Relaxed structures: SrAg4Zn

In SrAg4Zn, a fraction x of the Sr atoms was replaced by Ba. Every composition used one cell of 12 atoms with 2 of these sites, and the atoms and the lattice relaxed.

SrAg4Zn (P-6m2), relaxed in optPBE-vdW (VASP):
{"group": "P-6m2", "cell": {"a": 5.836, "c": 4.474}, "sites": [["Ag", "1e", "2/3", "1/3", 0], ["Ag", "3k", 0.0052, 0.5026, 0.5], ["Sr", "1a", 0, 0, 0], ["Zn", "1c", "1/3", "2/3", 0]]}

SrAg4Zn (P-6m2), relaxed in HSE06 (our DFT code):
{"group": "P-6m2", "cell": {"a": 5.826, "c": 4.454}, "sites": [["Ag", "1e", "2/3", "1/3", 0], ["Ag", "3k", 0.0056, 0.5028, 0.5], ["Sr", "1a", 0, 0, 0], ["Zn", "1c", "1/3", "2/3", 0]]}

BaSrAg8Zn2 (P-6m2), relaxed in PBEsol (our DFT code):
{"group": "P-6m2", "cell": {"a": 5.751, "c": 8.731}, "sites": [["Ag", "1c", "1/3", "2/3", 0], ["Ag", "1d", "1/3", "2/3", 0.5], ["Ag", "6n", 0.5029, 0.0059, 0.252], ["Ba", "1a", 0, 0, 0], ["Sr", "1b", 0, 0, 0.5], ["Zn", "1e", "2/3", "1/3", 0], ["Zn", "1f", "2/3", "1/3", 0.5]]}

BaSrAg8Zn2 (P-6m2), relaxed in optPBE-vdW (VASP):
{"group": "P-6m2", "cell": {"a": 5.901, "c": 8.961}, "sites": [["Ag", "1c", "1/3", "2/3", 0], ["Ag", "1d", "1/3", "2/3", 0.5], ["Ag", "6n", 0.5027, 0.0054, 0.2524], ["Ba", "1a", 0, 0, 0], ["Sr", "1b", 0, 0, 0.5], ["Zn", "1e", "2/3", "1/3", 0], ["Zn", "1f", "2/3", "1/3", 0.5]]}

BaSrAg8Zn2 (P-6m2), relaxed in r2SCAN+SOC (our DFT code):
{"group": "P-6m2", "cell": {"a": 5.831, "c": 8.798}, "sites": [["Ag", "1c", "1/3", "2/3", 0], ["Ag", "1d", "1/3", "2/3", 0.5], ["Ag", "6n", 0.5032, 0.0064, 0.2523], ["Ba", "1a", 0, 0, 0], ["Sr", "1b", 0, 0, 0.5], ["Zn", "1e", "2/3", "1/3", 0], ["Zn", "1f", "2/3", "1/3", 0.5]]}

BaSrAg8Zn2 (P-6m2), relaxed in HSE06 (our DFT code):
{"group": "P-6m2", "cell": {"a": 5.889, "c": 8.924}, "sites": [["Ag", "1c", "1/3", "2/3", 0], ["Ag", "1d", "1/3", "2/3", 0.5], ["Ag", "6n", 0.5029, 0.0057, 0.2523], ["Ba", "1a", 0, 0, 0], ["Sr", "1b", 0, 0, 0.5], ["Zn", "1e", "2/3", "1/3", 0], ["Zn", "1f", "2/3", "1/3", 0.5]]}

BaAg4Zn (P-6m2), relaxed in r2SCAN (our DFT code):
{"group": "P-6m2", "cell": {"a": 5.924, "c": 4.381}, "sites": [["Ag", "1c", "1/3", "2/3", 0], ["Ag", "3k", 0.5036, 0.0072, 0.5], ["Ba", "1a", 0, 0, 0], ["Zn", "1e", "2/3", "1/3", 0]]}

BaAg4Zn (P-6m2), relaxed in PBEsol (our DFT code):
{"group": "P-6m2", "cell": {"a": 5.826, "c": 4.353}, "sites": [["Ag", "1c", "1/3", "2/3", 0], ["Ag", "3k", 0.5032, 0.0064, 0.5], ["Ba", "1a", 0, 0, 0], ["Zn", "1e", "2/3", "1/3", 0]]}

BaAg4Zn (P-6m2), relaxed in optPBE-vdW (VASP):
{"group": "P-6m2", "cell": {"a": 5.984, "c": 4.469}, "sites": [["Ag", "1c", "1/3", "2/3", 0], ["Ag", "3k", 0.5029, 0.0059, 0.5], ["Ba", "1a", 0, 0, 0], ["Zn", "1e", "2/3", "1/3", 0]]}

BaAg4Zn (P-6m2), relaxed in r2SCAN+SOC (our DFT code):
{"group": "P-6m2", "cell": {"a": 5.919, "c": 4.381}, "sites": [["Ag", "1c", "1/3", "2/3", 0], ["Ag", "3k", 0.5036, 0.0071, 0.5], ["Ba", "1a", 0, 0, 0], ["Zn", "1e", "2/3", "1/3", 0]]}

BaAg4Zn (P-6m2), relaxed in HSE06 (our DFT code):
{"group": "P-6m2", "cell": {"a": 5.974, "c": 4.45}, "sites": [["Ag", "1c", "1/3", "2/3", 0], ["Ag", "3k", 0.5031, 0.0063, 0.5], ["Ba", "1a", 0, 0, 0], ["Zn", "1e", "2/3", "1/3", 0]]}
